Relaxed surfaces of TeRh2O6 (Pnnm)

Miller indices refer to the conventional cell with roughly a = 4.5 Å, b = 4.7 Å, c = 9.3 Å. A slab's termination, or an adsorbate's site, needn't be the most stable one. Unless it was free, the lattice is the bulk crystal's, which may come from another functional.

A (110) slab (48 O, 16 Rh and 8 Te atoms), relaxed in r2SCAN:
72
Lattice="6.477 0 0 0 9.29 0 0 0 26.6158" pbc="T T F"
O 0.347 3.135 7.205
O 0.347 6.155 7.205
O 0.396 0 7.361
O 4.65 4.645 8.138
O 4.646 1.543 8.245
O 4.646 7.747 8.245
Te 3.332 0 8.41
Te 0.17 4.645 8.353
Rh 0.19 1.553 8.474
Rh 3.397 3.102 8.532
Rh 3.397 6.188 8.532
Rh 0.19 7.737 8.474
O 2.146 4.645 8.707
O 2.109 1.623 8.829
O 2.109 7.667 8.829
O 6.436 3.161 9.69
O 6.436 6.129 9.69
O 6.447 0 9.78
O 3.618 0 10.36
O 3.698 3.123 10.443
O 3.698 6.167 10.443
O 1.451 1.515 11.52
O 1.493 4.645 11.485
O 1.451 7.775 11.52
Te 0.218 0 11.697
Rh 3.457 1.543 11.664
Rh 0.206 3.094 11.673
Te 3.444 4.645 11.73
Rh 0.206 6.196 11.673
Rh 3.457 7.747 11.664
O 5.452 1.515 11.897
O 5.418 4.645 11.915
O 5.452 7.775 11.897
O 3.288 3.113 12.934
O 3.288 6.177 12.934
O 3.298 0 12.952
O 0.472 0 13.664
O 0.481 3.113 13.681
O 0.481 6.177 13.681
O 4.794 1.515 14.719
O 4.828 4.645 14.701
O 4.794 7.775 14.719
Te 3.551 0 14.919
Rh 3.564 3.094 14.943
Te 0.325 4.645 14.886
Rh 3.564 6.196 14.943
Rh 0.313 1.543 14.952
Rh 0.313 7.747 14.952
O 2.319 1.515 15.096
O 2.277 4.645 15.131
O 2.319 7.775 15.096
O 0.072 3.123 16.173
O 0.072 6.167 16.173
O 0.151 0 16.256
O 3.8 0 16.836
O 3.811 3.161 16.926
O 3.811 6.129 16.926
O 1.661 1.623 17.787
O 1.661 7.667 17.787
O 1.623 4.645 17.909
Rh 3.579 1.553 18.142
Rh 0.372 3.102 18.084
Rh 0.372 6.188 18.084
Rh 3.579 7.737 18.142
Te 0.437 0 18.206
Te 3.6 4.645 18.263
O 5.601 1.543 18.371
O 5.601 7.747 18.371
O 5.597 4.645 18.478
O 3.373 0 19.255
O 3.422 3.135 19.411
O 3.422 6.155 19.411

A (103) slab (60 O, 20 Rh and 10 Te atoms), relaxed in r2SCAN:
90
Lattice="4.6544 0 0 0 16.3979 0 0 0 26.0038" pbc="T T F"
O 3.913 1.888 7.205
O 3.841 7.301 7.194
O 3.069 10.087 7.205
O 3.14 15.5 7.194
O 3.242 4.628 7.252
O 3.74 12.827 7.252
Te 2.332 0.797 7.661
Te 4.65 8.996 7.661
Rh 2.476 6.183 7.948
Rh 4.506 14.382 7.948
Rh 4.549 3.51 7.973
Rh 2.433 11.709 7.973
O 1.493 2.514 8.62
O 1.589 7.822 8.628
O 0.834 10.713 8.62
O 0.738 16.021 8.628
O 0.814 5.178 8.704
O 1.513 13.377 8.704
O 3.026 0.82 9.582
O 3.955 9.019 9.582
O 3.893 3.579 9.815
O 3.14 6.246 9.789
O 3.089 11.778 9.815
O 3.842 14.445 9.789
Rh 2.3 2.505 10.397
Rh 2.399 8.006 10.402
Rh 0.027 10.704 10.397
Rh 4.583 16.205 10.402
Te 0.082 5.275 10.487
Te 2.245 13.474 10.487
O 0.826 6.95 11.147
O 1.502 15.149 11.147
O 0.736 1.5 11.158
O 1.556 4.222 11.172
O 1.591 9.699 11.158
O 0.771 12.421 11.172
O 3.124 2.542 12.295
O 3.921 5.317 12.266
O 3.127 8.095 12.311
O 3.857 10.741 12.295
O 3.061 13.516 12.266
O 3.855 16.294 12.311
Te 0 1.551 13.002
Rh 2.36 4.262 13.002
Rh 0.033 7.04 13.002
Te 2.327 9.75 13.002
Rh 4.622 12.461 13.002
Rh 2.295 15.239 13.002
O 1.53 0.561 13.709
O 0.8 3.207 13.693
O 1.594 5.985 13.738
O 0.797 8.76 13.709
O 1.527 11.406 13.693
O 0.734 14.184 13.738
O 3.918 1.603 14.845
O 3.884 7.08 14.832
O 3.063 9.802 14.845
O 3.098 15.279 14.832
O 3.153 4.352 14.857
O 3.829 12.551 14.857
Te 2.409 6.027 15.517
Te 4.573 14.226 15.517
Rh 2.354 0.598 15.606
Rh 0.072 3.296 15.602
Rh 4.627 8.797 15.606
Rh 2.255 11.495 15.602
O 0.813 5.056 16.215
O 1.566 7.723 16.189
O 1.514 13.255 16.215
O 0.761 15.922 16.189
O 1.628 2.283 16.422
O 0.699 10.482 16.422
O 3.142 6.124 17.3
O 3.84 14.323 17.3
O 3.162 0.589 17.384
O 3.916 3.48 17.375
O 3.82 8.788 17.384
O 3.065 11.679 17.375
Rh 2.222 7.792 18.031
Rh 0.105 15.991 18.031
Rh 0.149 5.119 18.056
Rh 2.179 13.317 18.056
Te 2.323 2.306 18.343
Te 0.004 10.505 18.343
O 0.742 1.215 18.799
O 1.514 4.001 18.81
O 0.914 6.674 18.752
O 1.585 9.414 18.799
O 0.813 12.2 18.81
O 1.413 14.873 18.752

A (013) slab (48 O, 16 Rh and 8 Te atoms), relaxed in r2SCAN:
72
Lattice="4.5042 0 0 0 16.7712 0 0 0 23.8828" pbc="T T F"
O 3.737 2.089 7.348
O 3.08 4.938 7.335
O 3.019 10.474 7.348
O 3.676 13.323 7.335
O 3.602 7.688 7.398
O 3.154 16.074 7.398
Te 2.226 3.267 7.841
Te 0.026 11.652 7.841
Rh 4.356 6.139 8.118
Rh 2.401 14.525 8.118
Rh 4.387 0.479 8.152
Rh 2.369 8.865 8.152
O 1.389 1.562 8.829
O 0.863 9.947 8.829
O 0.771 4.535 8.853
O 1.418 7.236 8.924
O 1.481 12.92 8.853
O 0.834 15.622 8.924
O 2.967 3.211 9.741
O 3.789 11.596 9.741
O 3.657 6.067 9.95
O 3.099 14.453 9.95
O 3.711 0.394 9.984
O 3.045 8.78 9.984
Rh 2.208 1.549 10.594
Rh 4.416 4.34 10.598
Rh 0.044 9.934 10.594
Rh 2.34 12.726 10.598
Te 2.16 7.118 10.707
Te 0.093 15.504 10.707
O 0.744 2.673 11.394
O 1.347 5.51 11.416
O 0.783 8.236 11.425
O 1.508 11.059 11.394
O 0.905 13.896 11.416
O 1.469 16.622 11.425
O 3.035 1.483 12.458
O 3.599 4.209 12.467
O 2.996 7.046 12.489
O 3.721 9.868 12.458
O 3.157 12.595 12.467
O 3.76 15.432 12.489
Te 4.412 2.601 13.176
Te 2.345 10.986 13.176
Rh 2.164 5.379 13.285
Rh 4.46 8.17 13.289
Rh 0.088 13.765 13.285
Rh 2.296 16.556 13.289
O 0.793 0.939 13.899
O 1.405 3.652 13.933
O 1.459 9.325 13.899
O 0.847 12.037 13.933
O 0.715 6.508 14.142
O 1.537 14.894 14.142
O 3.67 2.483 14.959
O 3.023 5.184 15.03
O 3.086 10.868 14.959
O 3.733 13.57 15.03
O 3.641 8.157 15.054
O 3.115 16.543 15.054
Rh 0.117 0.854 15.731
Rh 2.135 9.24 15.731
Rh 2.103 3.58 15.765
Rh 0.149 11.966 15.765
Te 4.478 6.452 16.042
Te 2.278 14.838 16.042
O 1.35 2.031 16.485
O 0.828 4.781 16.548
O 1.485 7.63 16.535
O 0.902 10.417 16.485
O 1.424 13.167 16.548
O 0.767 16.016 16.535
